Relaxed structures from a DFT study of the fcc Ir(001) / 6.8 N atoms per nm² / fcc Ir(001) junction

They can include metastable forms and reference structures, such as a clean host or a free molecule. Learned potentials proposed many of the starting structures, and made any amorphous part.

The stack (80 Ir and 4 N atoms), relaxed in r2SCAN under constraints:
84
Lattice="7.69 0 0 0 7.69 0 0 0 31" pbc="T T F"
Ir 1.922 0 6.5
Ir 5.767 0 6.5
Ir 0 1.922 6.5
Ir 3.845 1.922 6.5
Ir 1.922 3.845 6.5
Ir 5.767 3.845 6.5
Ir 0 5.767 6.5
Ir 3.845 5.767 6.5
Ir 0 0 8.422
Ir 3.845 0 8.422
Ir 1.922 1.922 8.422
Ir 5.767 1.922 8.422
Ir 0 3.845 8.422
Ir 3.845 3.845 8.422
Ir 1.922 5.767 8.422
Ir 5.767 5.767 8.422
Ir 1.923 0 10.347
Ir 5.768 0 10.347
Ir 3.838 1.916 10.34
Ir 7.683 1.916 10.34
Ir 1.923 3.845 10.347
Ir 5.768 3.845 10.347
Ir 3.838 5.761 10.34
Ir 7.683 5.761 10.34
Ir 0.004 0.004 12.266
Ir 3.849 0.004 12.266
Ir 1.925 1.925 12.266
Ir 5.77 1.925 12.266
Ir 0.004 3.849 12.266
Ir 3.849 3.849 12.266
Ir 1.925 5.77 12.266
Ir 5.77 5.77 12.266
Ir 3.806 1.885 14.139
Ir 7.651 1.885 14.139
Ir 3.806 5.73 14.139
Ir 7.651 5.73 14.139
Ir 2.02 0.097 14.265
Ir 5.865 0.097 14.265
Ir 2.02 3.942 14.265
Ir 5.865 3.942 14.265
N 0.945 2.866 15.457
N 4.79 2.866 15.457
N 0.945 6.711 15.457
N 4.79 6.711 15.457
Ir 1.873 1.737 16.708
Ir 5.718 1.737 16.708
Ir 3.661 3.792 16.71
Ir 7.506 3.792 16.71
Ir 1.873 5.582 16.708
Ir 5.718 5.582 16.708
Ir 3.661 7.637 16.71
Ir 7.506 7.637 16.71
Ir 3.71 1.785 18.634
Ir 7.555 1.785 18.634
Ir 1.784 3.706 18.642
Ir 5.629 3.706 18.642
Ir 3.71 5.63 18.634
Ir 7.555 5.63 18.634
Ir 1.784 7.551 18.642
Ir 5.629 7.551 18.642
Ir 1.792 1.784 20.56
Ir 5.637 1.784 20.56
Ir 3.707 3.712 20.56
Ir 7.552 3.712 20.56
Ir 1.792 5.629 20.56
Ir 5.637 5.629 20.56
Ir 3.707 7.557 20.56
Ir 7.552 7.557 20.56
Ir 3.712 1.788 22.482
Ir 7.557 1.788 22.482
Ir 1.789 3.711 22.482
Ir 5.634 3.711 22.482
Ir 3.712 5.633 22.482
Ir 7.557 5.633 22.482
Ir 1.789 7.556 22.482
Ir 5.634 7.556 22.482
Ir 1.789 1.788 24.404
Ir 5.634 1.788 24.404
Ir 3.712 3.711 24.404
Ir 7.557 3.711 24.404
Ir 1.789 5.633 24.404
Ir 5.634 5.633 24.404
Ir 3.712 7.556 24.404
Ir 7.557 7.556 24.404

The stack (79 Ir and 4 N atoms), relaxed in r2SCAN under constraints:
83
Lattice="7.69 0 0 0 7.69 0 0 0 31" pbc="T T F"
Ir 1.922 0 6.5
Ir 5.767 0 6.5
Ir 0 1.922 6.5
Ir 3.845 1.922 6.5
Ir 1.922 3.845 6.5
Ir 5.767 3.845 6.5
Ir 0 5.767 6.5
Ir 3.845 5.767 6.5
Ir 0 0 8.422
Ir 3.845 0 8.422
Ir 1.922 1.922 8.422
Ir 5.767 1.922 8.422
Ir 0 3.845 8.422
Ir 3.845 3.845 8.422
Ir 1.922 5.767 8.422
Ir 5.767 5.767 8.422
Ir 5.77 0.013 10.314
Ir 3.839 1.952 10.341
Ir 1.917 3.831 10.321
Ir 5.778 3.843 10.344
Ir 7.669 5.769 10.322
Ir 1.923 7.687 10.344
Ir 0.001 1.918 10.364
Ir 3.847 5.768 10.351
Ir 3.892 0.049 12.217
Ir 1.892 5.726 12.174
Ir 1.914 1.912 12.321
Ir 5.752 1.942 12.288
Ir 0.017 3.825 12.275
Ir 3.712 3.803 12.347
Ir 5.82 5.855 12.267
Ir 7.682 7.688 12.284
N 4.821 4.822 13.5
Ir 2.081 7.491 13.973
Ir 5.7 0.091 14.183
Ir 7.594 1.962 14.215
Ir 0.212 5.561 14.203
Ir 3.857 1.86 14.378
Ir 1.941 3.64 14.464
Ir 5.821 3.738 14.65
N 1.007 0.784 15.306
N 6.704 6.594 15.29
N 2.935 6.58 15.357
Ir 5.883 1.719 16.443
Ir 2.109 1.821 16.538
Ir 0.089 3.634 16.472
Ir 3.942 3.637 16.504
Ir 1.943 5.465 16.49
Ir 4.058 7.554 16.49
Ir 5.79 5.506 16.633
Ir 0.083 7.468 16.705
Ir 0.085 1.744 18.455
Ir 3.963 1.703 18.458
Ir 2.028 3.631 18.48
Ir 5.865 3.617 18.459
Ir 0.131 5.52 18.498
Ir 3.932 5.557 18.454
Ir 2.046 7.479 18.484
Ir 5.852 7.49 18.516
Ir 2.03 1.712 20.397
Ir 5.874 1.711 20.416
Ir 0.095 3.626 20.412
Ir 3.945 3.637 20.405
Ir 2.017 5.557 20.399
Ir 5.858 5.55 20.398
Ir 0.11 7.479 20.392
Ir 3.946 7.486 20.403
Ir 0.101 1.711 22.32
Ir 3.946 1.711 22.32
Ir 2.024 3.633 22.32
Ir 5.869 3.633 22.32
Ir 0.101 5.556 22.32
Ir 3.946 5.556 22.32
Ir 2.024 7.478 22.32
Ir 5.869 7.478 22.32
Ir 2.024 1.711 24.242
Ir 5.869 1.711 24.242
Ir 0.101 3.633 24.242
Ir 3.946 3.633 24.242
Ir 2.024 5.556 24.242
Ir 5.869 5.556 24.242
Ir 0.101 7.478 24.242
Ir 3.946 7.478 24.242

The stack (78 Ir and 4 N atoms), relaxed in r2SCAN under constraints:
82
Lattice="7.69 0 0 0 7.69 0 0 0 31" pbc="T T F"
Ir 1.922 0 6.5
Ir 5.767 0 6.5
Ir 0 1.922 6.5
Ir 3.845 1.922 6.5
Ir 1.922 3.845 6.5
Ir 5.767 3.845 6.5
Ir 0 5.767 6.5
Ir 3.845 5.767 6.5
Ir 0 0 8.422
Ir 3.845 0 8.422
Ir 1.922 1.922 8.422
Ir 5.767 1.922 8.422
Ir 0 3.845 8.422
Ir 3.845 3.845 8.422
Ir 1.922 5.767 8.422
Ir 5.767 5.767 8.422
Ir 0 1.923 10.336
Ir 3.845 1.922 10.338
Ir 1.925 3.858 10.335
Ir 0 5.768 10.326
Ir 5.766 7.677 10.336
Ir 5.776 3.854 10.351
Ir 3.845 5.767 10.353
Ir 1.914 7.681 10.351
Ir 3.865 0.009 12.274
Ir 1.91 1.93 12.263
Ir 5.78 1.915 12.262
Ir 3.824 3.833 12.276
Ir 0.024 3.861 12.279
Ir 1.9 5.757 12.274
Ir 5.79 5.778 12.273
Ir 7.668 7.675 12.28
Ir 0 1.924 14.106
Ir 3.846 1.922 14.068
Ir 3.845 5.767 14.119
Ir 1.837 0.083 14.154
Ir 5.85 3.764 14.15
Ir 1.908 3.878 14.264
Ir 5.782 7.658 14.257
Ir 7.687 5.768 14.389
N 4.793 4.72 15.501
N 2.891 6.809 15.499
N 3.855 1.937 15.942
Ir 0.04 0.147 16.166
Ir 7.641 3.703 16.168
Ir 1.742 5.618 16.535
Ir 5.934 5.925 16.531
Ir 4.05 0.219 16.654
N 7.68 1.925 16.716
Ir 3.621 3.645 16.666
Ir 3.835 5.777 18.393
Ir 1.939 7.664 18.447
Ir 1.883 3.864 18.545
Ir 5.729 3.886 18.45
Ir 7.678 5.775 18.5
Ir 5.782 7.685 18.541
Ir 3.832 1.929 18.619
Ir 7.678 1.931 18.597
Ir 3.832 -0.001 20.418
Ir 1.914 1.916 20.423
Ir 5.751 1.943 20.422
Ir 3.834 3.86 20.417
Ir 7.657 3.862 20.41
Ir 1.919 5.781 20.41
Ir 5.747 5.77 20.41
Ir 0.007 7.688 20.407
Ir 1.91 0.007 22.338
Ir 5.755 0.007 22.338
Ir 3.833 1.93 22.338
Ir 7.678 1.93 22.338
Ir 1.91 3.852 22.338
Ir 5.755 3.852 22.338
Ir 3.833 5.775 22.338
Ir 7.678 5.775 22.338
Ir 3.833 0.007 24.261
Ir 7.678 0.007 24.261
Ir 1.91 1.93 24.261
Ir 5.755 1.93 24.261
Ir 3.833 3.852 24.261
Ir 7.678 3.852 24.261
Ir 1.91 5.775 24.261
Ir 5.755 5.775 24.261

One of the parted halves (32 Ir and 2 N atoms), relaxed in r2SCAN with the first 16 atoms held:
34
Lattice="7.69 0 0 0 7.69 0 0 0 31" pbc="T T F"
Ir 1.922 0 6.5
Ir 5.767 0 6.5
Ir 0 1.922 6.5
Ir 3.845 1.922 6.5
Ir 1.922 3.845 6.5
Ir 5.767 3.845 6.5
Ir 0 5.767 6.5
Ir 3.845 5.767 6.5
Ir 0 0 8.422
Ir 3.845 0 8.422
Ir 1.922 1.922 8.422
Ir 5.767 1.922 8.422
Ir 0 3.845 8.422
Ir 3.845 3.845 8.422
Ir 1.922 5.767 8.422
Ir 5.767 5.767 8.422
Ir 1.922 0 10.329
Ir 5.767 0 10.33
Ir 0 1.922 10.266
Ir 1.922 3.845 10.329
Ir 5.767 3.845 10.329
Ir 3.845 5.767 10.266
Ir 3.845 1.922 10.384
Ir 0 5.767 10.383
Ir 7.689 0.009 12.236
Ir 1.906 1.921 12.241
Ir 5.782 1.92 12.239
Ir 7.688 3.833 12.238
Ir 3.844 3.854 12.236
Ir 1.937 5.766 12.24
Ir 5.752 5.766 12.24
Ir 3.844 7.678 12.237
N 0.003 1.925 13.058
N 3.843 5.769 13.057

One of the parted halves (48 Ir and 2 N atoms), relaxed in r2SCAN with the first 16 atoms held:
50
Lattice="7.69 0 0 0 7.69 0 0 0 31" pbc="T T F"
Ir 1.923 0 22.382
Ir 5.768 0 22.382
Ir 0 1.922 22.382
Ir 3.845 1.922 22.382
Ir 1.923 3.845 22.382
Ir 5.768 3.845 22.382
Ir 0 5.767 22.382
Ir 3.845 5.767 22.382
Ir 0 0 24.304
Ir 3.845 0 24.304
Ir 1.923 1.922 24.304
Ir 5.768 1.922 24.304
Ir 0 3.845 24.304
Ir 3.845 3.845 24.304
Ir 1.923 5.767 24.304
Ir 5.768 5.767 24.304
N 4.6 2.672 13.908
N 0.756 6.518 13.908
Ir 4.77 0.814 14.424
Ir 2.74 2.821 14.419
Ir 0.926 4.66 14.425
Ir 6.586 6.667 14.419
Ir 2.005 0.086 14.74
Ir 5.849 3.93 14.74
Ir 0.062 1.99 14.768
Ir 3.908 5.837 14.768
Ir 0.002 0.012 16.596
Ir 5.783 1.924 16.6
Ir 3.847 3.857 16.596
Ir 1.938 5.769 16.6
Ir 1.91 1.918 16.66
Ir 7.685 3.836 16.659
Ir 5.756 5.763 16.659
Ir 3.84 7.681 16.659
Ir 5.779 0.013 18.53
Ir 0.001 1.924 18.529
Ir 3.847 1.926 18.504
Ir 5.752 3.832 18.533
Ir 1.934 3.858 18.53
Ir 0.003 5.771 18.504
Ir 3.846 5.769 18.529
Ir 1.907 7.677 18.533
Ir 0.002 0.002 20.475
Ir 3.845 0 20.46
Ir 1.924 1.923 20.461
Ir 5.769 1.925 20.474
Ir 0 3.845 20.46
Ir 3.847 3.847 20.475
Ir 1.924 5.77 20.474
Ir 5.769 5.768 20.461

One of the parted halves (32 Ir and 1 N atoms), relaxed in r2SCAN with the first 16 atoms held:
33
Lattice="7.69 0 0 0 7.69 0 0 0 31" pbc="T T F"
Ir 1.922 0 6.5
Ir 5.767 0 6.5
Ir 0 1.922 6.5
Ir 3.845 1.922 6.5
Ir 1.922 3.845 6.5
Ir 5.767 3.845 6.5
Ir 0 5.767 6.5
Ir 3.845 5.767 6.5
Ir 0 0 8.422
Ir 3.845 0 8.422
Ir 1.922 1.922 8.422
Ir 5.767 1.922 8.422
Ir 0 3.845 8.422
Ir 3.845 3.845 8.422
Ir 1.922 5.767 8.422
Ir 5.767 5.767 8.422
Ir 3.851 1.914 10.343
Ir 7.682 1.914 10.343
Ir 1.922 3.845 10.264
Ir 3.851 5.775 10.343
Ir 7.682 5.775 10.343
Ir 1.921 0 10.376
Ir 5.766 0 10.381
Ir 5.766 3.845 10.375
Ir 1.92 1.933 12.248
Ir 5.765 1.926 12.179
Ir 0.011 3.844 12.247
Ir 3.829 3.844 12.249
Ir 1.92 5.756 12.249
Ir 5.765 5.762 12.18
Ir 0.002 7.689 12.179
Ir 3.839 7.689 12.179
N 1.923 3.844 13.063

One of the parted halves (48 Ir and 3 N atoms), relaxed in r2SCAN with the first 16 atoms held:
51
Lattice="7.69 0 0 0 7.69 0 0 0 31" pbc="T T F"
Ir 1.923 0 22.382
Ir 5.768 0 22.382
Ir 0 1.922 22.382
Ir 3.845 1.922 22.382
Ir 1.923 3.845 22.382
Ir 5.768 3.845 22.382
Ir 0 5.767 22.382
Ir 3.845 5.767 22.382
Ir 0 0 24.304
Ir 3.845 0 24.304
Ir 1.923 1.922 24.304
Ir 5.768 1.922 24.304
Ir 0 3.845 24.304
Ir 3.845 3.845 24.304
Ir 1.923 5.767 24.304
Ir 5.768 5.767 24.304
N 6.708 0.84 13.732
N 3.034 1.2 13.849
N 6.947 4.943 13.812
Ir 4.898 1.224 14.32
Ir 6.492 6.734 14.343
Ir 2.826 3.035 14.408
Ir 1.082 4.928 14.416
Ir 0.198 2.081 14.681
Ir 5.685 3.779 14.725
Ir 1.888 7.584 14.741
Ir 3.788 5.677 14.789
Ir 3.856 0.001 16.568
Ir 7.662 0.004 16.597
Ir 1.923 1.908 16.623
Ir 7.683 3.856 16.621
Ir 5.749 5.763 16.649
Ir 5.775 1.929 16.662
Ir 3.849 3.838 16.663
Ir 1.93 5.784 16.659
Ir 1.934 0.018 18.523
Ir 3.856 1.922 18.514
Ir 7.687 1.915 18.517
Ir 1.91 3.834 18.528
Ir 5.786 3.853 18.544
Ir 3.822 5.751 18.548
Ir 7.685 5.784 18.509
Ir 5.748 7.678 18.509
Ir 0.005 0.005 20.458
Ir 1.929 1.922 20.466
Ir 5.773 1.916 20.463
Ir 0.001 3.846 20.463
Ir 3.846 3.846 20.465
Ir 1.92 5.768 20.464
Ir 5.766 5.765 20.471
Ir 3.84 7.686 20.467

One of the parted halves (40 Ir and 2 N atoms), relaxed in r2SCAN with the first 16 atoms held:
42
Lattice="7.69 0 0 0 7.69 0 0 0 31" pbc="T T F"
Ir 1.922 0 6.5
Ir 5.767 0 6.5
Ir 0 1.922 6.5
Ir 3.845 1.922 6.5
Ir 1.922 3.845 6.5
Ir 5.767 3.845 6.5
Ir 0 5.767 6.5
Ir 3.845 5.767 6.5
Ir 0 0 8.422
Ir 3.845 0 8.422
Ir 1.922 1.922 8.422
Ir 5.767 1.922 8.422
Ir 0 3.845 8.422
Ir 3.845 3.845 8.422
Ir 1.922 5.767 8.422
Ir 5.767 5.767 8.422
Ir 3.859 1.937 10.343
Ir 7.68 1.911 10.337
Ir 1.921 3.844 10.347
Ir 0.014 5.782 10.344
Ir 3.835 5.756 10.337
Ir 5.766 7.689 10.347
Ir 5.765 3.841 10.361
Ir 1.919 7.687 10.361
Ir 3.853 0.005 12.227
Ir 1.927 1.931 12.228
Ir 0.009 3.849 12.226
Ir 5.773 5.775 12.228
Ir 7.68 0.004 12.294
Ir 5.77 1.913 12.296
Ir 3.836 3.849 12.293
Ir 1.925 5.759 12.295
Ir 3.769 1.846 14.141
Ir 1.859 3.781 14.113
Ir 7.615 5.69 14.141
Ir 5.699 7.621 14.114
Ir 1.023 1.106 14.468
Ir 6.88 2.931 14.466
Ir 4.866 4.949 14.468
Ir 3.033 6.775 14.467
N 5.025 3.094 14.988
N 1.177 6.941 14.988

One of the parted halves (40 Ir and 2 N atoms), relaxed in r2SCAN with the first 16 atoms held:
42
Lattice="7.69 0 0 0 7.69 0 0 0 31" pbc="T T F"
Ir 1.923 0 22.382
Ir 5.768 0 22.382
Ir 0 1.922 22.382
Ir 3.845 1.922 22.382
Ir 1.923 3.845 22.382
Ir 5.768 3.845 22.382
Ir 0 5.767 22.382
Ir 3.845 5.767 22.382
Ir 0 0 24.304
Ir 3.845 0 24.304
Ir 1.923 1.922 24.304
Ir 5.768 1.922 24.304
Ir 0 3.845 24.304
Ir 3.845 3.845 24.304
Ir 1.923 5.767 24.304
Ir 5.768 5.767 24.304
N 4.759 4.854 15.456
N -0.001 1.924 15.766
Ir 3.774 3.77 16.55
Ir 5.842 5.839 16.549
Ir 0.003 0.018 16.661
Ir 3.831 0.038 16.716
Ir 1.901 1.921 16.657
Ir 5.816 1.89 16.661
Ir 0.033 3.8 16.663
Ir 1.886 5.781 16.717
Ir 3.846 1.94 18.495
Ir 5.768 3.846 18.521
Ir 1.94 3.855 18.53
Ir 3.837 5.776 18.491
Ir 7.674 5.768 18.497
Ir 1.931 7.683 18.529
Ir 5.757 7.67 18.529
Ir 0.002 1.92 18.603
Ir 3.847 3.839 20.438
Ir 5.774 5.766 20.437
Ir 1.925 1.922 20.466
Ir 5.763 1.93 20.468
Ir 7.682 3.849 20.468
Ir 1.93 5.763 20.459
Ir 0.001 7.689 20.466
Ir 3.849 7.683 20.46

One of the parted halves (32 Ir and 2 N atoms), relaxed in r2SCAN with the first 16 atoms held:
34
Lattice="7.69 0 0 0 7.69 0 0 0 31" pbc="T T F"
Ir 1.922 0 6.5
Ir 5.767 0 6.5
Ir 0 1.922 6.5
Ir 3.845 1.922 6.5
Ir 1.922 3.845 6.5
Ir 5.767 3.845 6.5
Ir 0 5.767 6.5
Ir 3.845 5.767 6.5
Ir 0 0 8.422
Ir 3.845 0 8.422
Ir 1.922 1.922 8.422
Ir 5.767 1.922 8.422
Ir 0 3.845 8.422
Ir 3.845 3.845 8.422
Ir 1.922 5.767 8.422
Ir 5.767 5.767 8.422
Ir 1.922 0 10.266
Ir 0 1.923 10.329
Ir 3.845 1.922 10.33
Ir 5.768 3.845 10.266
Ir 0 5.768 10.329
Ir 3.845 5.768 10.33
Ir 5.768 0 10.384
Ir 1.923 3.845 10.384
Ir 0.014 0 12.24
Ir 3.831 0 12.24
Ir 1.922 1.911 12.238
Ir 5.768 1.934 12.238
Ir 3.859 3.845 12.24
Ir 7.675 3.845 12.24
Ir 1.922 5.779 12.238
Ir 5.767 5.756 12.238
N 1.922 -0.001 13.058
N 5.767 3.845 13.058

One of the parted halves (48 Ir and 2 N atoms), relaxed in r2SCAN with the first 16 atoms held:
50
Lattice="7.69 0 0 0 7.69 0 0 0 31" pbc="T T F"
Ir 1.923 0 22.382
Ir 5.768 0 22.382
Ir 0 1.922 22.382
Ir 3.845 1.922 22.382
Ir 1.923 3.845 22.382
Ir 5.768 3.845 22.382
Ir 0 5.767 22.382
Ir 3.845 5.767 22.382
Ir 0 0 24.304
Ir 3.845 0 24.304
Ir 1.923 1.922 24.304
Ir 5.768 1.922 24.304
Ir 0 3.845 24.304
Ir 3.845 3.845 24.304
Ir 1.923 5.767 24.304
Ir 5.768 5.767 24.304
N 2.678 3.096 13.908
N 6.525 6.941 13.908
Ir 6.694 1.109 14.425
Ir 0.818 2.948 14.419
Ir 2.849 4.954 14.425
Ir 4.665 6.791 14.42
Ir 3.927 1.837 14.74
Ir 0.083 5.682 14.74
Ir 5.829 3.778 14.769
Ir 1.986 7.62 14.769
Ir 1.924 1.91 16.595
Ir 3.86 3.843 16.601
Ir 5.77 5.756 16.597
Ir 0.016 7.688 16.6
Ir 3.833 0.005 16.66
Ir 5.763 1.932 16.659
Ir 7.678 3.85 16.66
Ir 1.918 5.776 16.659
Ir 0.012 1.91 18.53
Ir 3.829 1.935 18.533
Ir 1.925 3.841 18.504
Ir 5.769 3.843 18.529
Ir 3.857 5.755 18.531
Ir 7.675 5.78 18.534
Ir 1.924 7.688 18.529
Ir 5.77 7.686 18.504
Ir 3.846 0 20.461
Ir 1.924 1.92 20.475
Ir 5.767 1.922 20.461
Ir 0.001 3.845 20.461
Ir 3.847 3.843 20.475
Ir 1.922 5.767 20.461
Ir 5.769 5.765 20.475
Ir 0.002 7.688 20.475

One of the parted halves (32 Ir and 1 N atoms), relaxed in r2SCAN with the first 16 atoms held:
33
Lattice="7.69 0 0 0 7.69 0 0 0 31" pbc="T T F"
Ir 1.922 0 6.5
Ir 5.767 0 6.5
Ir 0 1.922 6.5
Ir 3.845 1.922 6.5
Ir 1.922 3.845 6.5
Ir 5.767 3.845 6.5
Ir 0 5.767 6.5
Ir 3.845 5.767 6.5
Ir 0 0 8.422
Ir 3.845 0 8.422
Ir 1.922 1.922 8.422
Ir 5.767 1.922 8.422
Ir 0 3.845 8.422
Ir 3.845 3.845 8.422
Ir 1.922 5.767 8.422
Ir 5.767 5.767 8.422
Ir 1.928 0.008 10.343
Ir 5.759 0.008 10.343
Ir 1.928 3.838 10.343
Ir 5.759 3.838 10.343
Ir 7.689 5.768 10.264
Ir 3.843 1.923 10.38
Ir 7.688 1.923 10.376
Ir 3.844 5.768 10.376
Ir 1.917 1.922 12.179
Ir 5.769 1.922 12.179
Ir 3.842 3.85 12.179
Ir 7.687 3.856 12.247
Ir 1.907 5.767 12.249
Ir 5.779 5.767 12.247
Ir 3.842 7.686 12.18
Ir 7.687 7.68 12.25
N 0.001 5.772 13.063

One of the parted halves (48 Ir and 3 N atoms), relaxed in r2SCAN with the first 16 atoms held:
51
Lattice="7.69 0 0 0 7.69 0 0 0 31" pbc="T T F"
Ir 1.923 0 22.382
Ir 5.768 0 22.382
Ir 0 1.922 22.382
Ir 3.845 1.922 22.382
Ir 1.923 3.845 22.382
Ir 5.768 3.845 22.382
Ir 0 5.767 22.382
Ir 3.845 5.767 22.382
Ir 0 0 24.304
Ir 3.845 0 24.304
Ir 1.923 1.922 24.304
Ir 5.768 1.922 24.304
Ir 0 3.845 24.304
Ir 3.845 3.845 24.304
Ir 1.923 5.767 24.304
Ir 5.768 5.767 24.304
N 4.691 4.819 13.729
N 5.043 0.802 13.848
N 1.099 4.582 13.816
Ir 2.895 5.025 14.344
Ir 5.067 6.629 14.324
Ir 6.879 1.008 14.405
Ir 1.079 2.756 14.418
Ir 3.74 1.954 14.74
Ir 5.933 3.639 14.679
Ir 7.625 5.845 14.724
Ir 1.832 0.053 14.789
Ir 5.753 1.917 16.621
Ir 0.011 3.846 16.623
Ir 3.855 3.869 16.599
Ir 1.919 5.781 16.648
Ir 3.845 7.674 16.568
Ir 1.94 1.912 16.659
Ir 5.775 5.757 16.663
Ir 7.685 7.681 16.662
Ir 1.907 0.02 18.547
Ir 3.866 1.908 18.522
Ir 7.681 1.933 18.527
Ir 1.94 3.847 18.508
Ir 5.762 3.846 18.517
Ir 0.011 5.747 18.545
Ir 3.834 5.785 18.509
Ir 5.768 7.676 18.514
Ir 3.842 0.004 20.467
Ir 1.924 1.923 20.465
Ir 5.768 1.914 20.466
Ir 0.003 3.843 20.463
Ir 3.85 3.839 20.459
Ir 1.921 5.768 20.472
Ir 5.762 5.76 20.463
Ir 0.001 7.688 20.466

One of the parted halves (32 Ir and 3 N atoms), relaxed in r2SCAN with the first 16 atoms held:
35
Lattice="7.69 0 0 0 7.69 0 0 0 31" pbc="T T F"
Ir 1.922 0 6.5
Ir 5.767 0 6.5
Ir 0 1.922 6.5
Ir 3.845 1.922 6.5
Ir 1.922 3.845 6.5
Ir 5.767 3.845 6.5
Ir 0 5.767 6.5
Ir 3.845 5.767 6.5
Ir 0 0 8.422
Ir 3.845 0 8.422
Ir 1.922 1.922 8.422
Ir 5.767 1.922 8.422
Ir 0 3.845 8.422
Ir 3.845 3.845 8.422
Ir 1.922 5.767 8.422
Ir 5.767 5.767 8.422
Ir 5.767 -0.001 10.261
Ir 3.845 1.922 10.328
Ir 0.028 1.952 10.335
Ir 1.923 3.844 10.314
Ir 3.816 5.737 10.336
Ir 0 5.767 10.328
Ir 1.923 0 10.356
Ir 5.767 3.845 10.356
Ir 7.653 0.031 12.211
Ir 5.797 1.886 12.208
Ir 5.737 5.801 12.209
Ir 3.881 7.657 12.211
Ir 1.881 1.827 12.317
Ir 7.597 3.803 12.317
Ir 3.938 3.884 12.317
Ir 1.961 5.861 12.317
N 5.768 7.689 13.092
N 2.929 2.836 13.415
N 0.915 4.851 13.416

One of the parted halves (48 Ir and 1 N atoms), relaxed in r2SCAN with the first 16 atoms held:
49
Lattice="7.69 0 0 0 7.69 0 0 0 31" pbc="T T F"
Ir 1.923 0 22.382
Ir 5.768 0 22.382
Ir 0 1.922 22.382
Ir 3.845 1.922 22.382
Ir 1.923 3.845 22.382
Ir 5.768 3.845 22.382
Ir 0 5.767 22.382
Ir 3.845 5.767 22.382
Ir 0 0 24.304
Ir 3.845 0 24.304
Ir 1.923 1.922 24.304
Ir 5.768 1.922 24.304
Ir 0 3.845 24.304
Ir 3.845 3.845 24.304
Ir 1.923 5.767 24.304
Ir 5.768 5.767 24.304
N 1.933 1.931 13.869
Ir 1.923 0.017 14.726
Ir 0.019 1.92 14.729
Ir 3.827 1.921 14.725
Ir 1.923 3.825 14.723
Ir 5.769 3.846 14.784
Ir 0.001 5.766 14.784
Ir 3.848 5.766 14.784
Ir 5.768 7.688 14.785
Ir 5.77 1.922 16.575
Ir 3.853 3.852 16.61
Ir 7.686 3.852 16.609
Ir 1.924 5.768 16.575
Ir 5.769 5.767 16.589
Ir 3.853 7.683 16.61
Ir 7.685 7.683 16.609
Ir 1.924 1.922 16.685
Ir 5.769 0.004 18.525
Ir 0.002 1.922 18.534
Ir 3.846 1.922 18.534
Ir 1.924 3.846 18.533
Ir 5.769 3.84 18.524
Ir 0.005 5.767 18.526
Ir 3.842 5.767 18.526
Ir 1.924 7.689 18.534
Ir 1.923 1.922 20.473
Ir 5.768 1.922 20.469
Ir 3.849 3.848 20.472
Ir 7.687 3.848 20.472
Ir 1.923 5.767 20.467
Ir 5.768 5.767 20.471
Ir 3.849 7.687 20.472
Ir 7.687 7.687 20.472
